Relaxed structures: Ca2Hf3O8

Shear strain was applied to Ca2Hf3O8 between [100] and [010]. The strain is the decrease of the right angle between them, in hundredths of a radian. Indices refer to the conventional cell of the ordered crystal (C2/m). Only the atoms relaxed in the strained cells.

Ca2Hf3O8 (C2/m), relaxed in MS0 (VASP):
{"group": "C2/m", "cell": {"a": 11.339, "b": 6.438, "c": 5.362, "beta": 110.96}, "sites": [["Ca", "4i", 0.2213, 0.5, 0.1547], ["Hf", "2a", 0, 0, 0], ["Hf", "4h", 0, 0.2642, 0.5], ["O", "4i", 0.1004, 0, 0.4115], ["O", "4i", 0.1034, 0.5, 0.4377], ["O", "8j", 0.1087, 0.2185, 0.8957]]}

Ca2Hf3O8 (C2/m), relaxed in LDA (SIESTA):
{"group": "C2/m", "cell": {"a": 11.095, "b": 6.369, "c": 5.307, "beta": 111.16}, "sites": [["Ca", "4i", 0.2203, 0.5, 0.1507], ["Hf", "2a", 0, 0, 0], ["Hf", "4h", 0, 0.2636, 0.5], ["O", "4i", 0.1021, 0, 0.4145], ["O", "4i", 0.1051, 0.5, 0.4347], ["O", "8j", 0.1113, 0.2188, 0.8985]]}

Ca2Hf3O8 (C2/m), +0.75% shear strain between [100] and [010], relaxed in r2SCAN (our DFT code):
{"group": "P-1", "cell": {"a": 5.379, "b": 6.449, "c": 6.483, "alpha": 119.4, "beta": 108.1, "gamma": 90.15}, "sites": [["Ca", "2i", 0.1522, 0.72, 0.4409], ["Hf", "1a", 0, 0, 0], ["Hf", "2i", 0.4997, 0.7365, 0.0007], ["O", "2i", 0.1026, 0.6716, 0.7806], ["O", "2i", 0.1035, 0.1095, 0.7797], ["O", "2i", 0.4127, 0.1, 0.2025], ["O", "2i", 0.4346, 0.6021, 0.208]]}

Ca2Hf3O8 (C2/m), +0.75% shear strain between [100] and [010], relaxed in PBEsol (our DFT code):
{"group": "P-1", "cell": {"a": 5.359, "b": 6.427, "c": 6.45, "alpha": 119.45, "beta": 108.04, "gamma": 90.15}, "sites": [["Ca", "2i", 0.1514, 0.7203, 0.4413], ["Hf", "1a", 0, 0, 0], ["Hf", "2i", 0.4997, 0.7366, 0.0006], ["O", "2i", 0.102, 0.6707, 0.7788], ["O", "2i", 0.103, 0.1087, 0.7779], ["O", "2i", 0.4131, 0.1007, 0.2039], ["O", "2i", 0.4329, 0.6023, 0.2084]]}

Ca2Hf3O8 (C2/m), +0.75% shear strain between [100] and [010], relaxed in LDA (SIESTA):
{"group": "P-1", "cell": {"a": 5.307, "b": 6.369, "c": 6.376, "alpha": 119.53, "beta": 108.2, "gamma": 90.15}, "sites": [["Ca", "2i", 0.1507, 0.7198, 0.4405], ["Hf", "1a", 0, 0, 0], ["Hf", "2i", 0.4997, 0.7368, 0.0008], ["O", "2i", 0.1011, 0.6707, 0.7782], ["O", "2i", 0.1021, 0.1076, 0.7769], ["O", "2i", 0.4144, 0.101, 0.2042], ["O", "2i", 0.4347, 0.603, 0.2101]]}

Ca2Hf3O8 (C2/m), +1.5% shear strain between [100] and [010], relaxed in r2SCAN (our DFT code):
{"group": "P-1", "cell": {"a": 5.379, "b": 6.45, "c": 6.462, "alpha": 119.07, "beta": 108.08, "gamma": 90.31}, "sites": [["Ca", "2i", 0.1522, 0.7196, 0.4408], ["Hf", "1a", 0, 0, 0], ["Hf", "2i", 0.4994, 0.7368, 0.0013], ["O", "2i", 0.1021, 0.6724, 0.7811], ["O", "2i", 0.104, 0.1099, 0.7792], ["O", "2i", 0.4127, 0.0988, 0.2025], ["O", "2i", 0.4346, 0.6002, 0.208]]}

Ca2Hf3O8 (C2/m), +1.5% shear strain between [100] and [010], relaxed in PBEsol (our DFT code):
{"group": "P-1", "cell": {"a": 5.359, "b": 6.428, "c": 6.429, "alpha": 119.13, "beta": 108.03, "gamma": 90.31}, "sites": [["Ca", "2i", 0.1515, 0.7199, 0.4413], ["Hf", "1a", 0, 0, 0], ["Hf", "2i", 0.4994, 0.7369, 0.0013], ["O", "2i", 0.1015, 0.6714, 0.7793], ["O", "2i", 0.1035, 0.109, 0.7774], ["O", "2i", 0.4131, 0.0995, 0.204], ["O", "2i", 0.4329, 0.6004, 0.2084]]}

Ca2Hf3O8 (C2/m), +1.5% shear strain between [100] and [010], relaxed in LDA (SIESTA):
{"group": "P-1", "cell": {"a": 5.307, "b": 6.355, "c": 6.369, "alpha": 119.21, "beta": 90.31, "gamma": 108.18}, "sites": [["Ca", "2i", 0.1508, 0.4405, 0.7195], ["Hf", "1a", 0, 0, 0], ["Hf", "2i", 0.4994, 0.0015, 0.7371], ["O", "2i", 0.1005, 0.7788, 0.6714], ["O", "2i", 0.1027, 0.7763, 0.1078], ["O", "2i", 0.4144, 0.2042, 0.0997], ["O", "2i", 0.4347, 0.2101, 0.6011]]}

Ca2Hf3O8 (C2/m), +2.25% shear strain between [100] and [010], relaxed in r2SCAN (our DFT code):
{"group": "P-1", "cell": {"a": 5.379, "b": 6.441, "c": 6.45, "alpha": 118.75, "beta": 90.46, "gamma": 108.06}, "sites": [["Ca", "2i", 0.1523, 0.4408, 0.7191], ["Hf", "1a", 0, 0, 0], ["Hf", "2i", 0.4991, 0.002, 0.7371], ["O", "2i", 0.1016, 0.7815, 0.6731], ["O", "2i", 0.1045, 0.7788, 0.1102], ["O", "2i", 0.4127, 0.2026, 0.0975], ["O", "2i", 0.4347, 0.2081, 0.5984]]}

Ca2Hf3O8 (C2/m), +2.25% shear strain between [100] and [010], relaxed in PBEsol (our DFT code):
{"group": "P-1", "cell": {"a": 5.359, "b": 6.409, "c": 6.428, "alpha": 118.8, "beta": 90.46, "gamma": 108.01}, "sites": [["Ca", "2i", 0.1516, 0.4412, 0.7195], ["Hf", "1a", 0, 0, 0], ["Hf", "2i", 0.4991, 0.0019, 0.7372], ["O", "2i", 0.1011, 0.7798, 0.6722], ["O", "2i", 0.104, 0.7769, 0.1093], ["O", "2i", 0.4131, 0.204, 0.0983], ["O", "2i", 0.433, 0.2084, 0.5985]]}

Ca2Hf3O8 (C2/m), +2.25% shear strain between [100] and [010], relaxed in MS0 (VASP):
{"group": "P-1", "cell": {"a": 5.362, "b": 6.438, "c": 6.457, "alpha": 118.61, "beta": 108.06, "gamma": 90.46}, "sites": [["Ca", "2i", 0.1545, 0.7197, 0.4423], ["Hf", "1a", 0, 0, 0], ["Hf", "2i", 0.4991, 0.7368, 0.0022], ["O", "2i", 0.1028, 0.675, 0.7842], ["O", "2i", 0.1058, 0.1105, 0.7811], ["O", "2i", 0.4115, 0.0967, 0.2008], ["O", "2i", 0.4379, 0.5978, 0.2071]]}

Ca2Hf3O8 (C2/m), +2.25% shear strain between [100] and [010], relaxed in LDA (SIESTA):
{"group": "P-1", "cell": {"a": 5.307, "b": 6.335, "c": 6.37, "alpha": 118.89, "beta": 90.46, "gamma": 108.16}, "sites": [["Ca", "2i", 0.1509, 0.4405, 0.719], ["Hf", "1a", 0, 0, 0], ["Hf", "2i", 0.4991, 0.0022, 0.7375], ["O", "2i", 0.1, 0.7794, 0.6721], ["O", "2i", 0.1032, 0.7757, 0.1079], ["O", "2i", 0.4144, 0.2043, 0.0985], ["O", "2i", 0.4348, 0.2102, 0.5991]]}
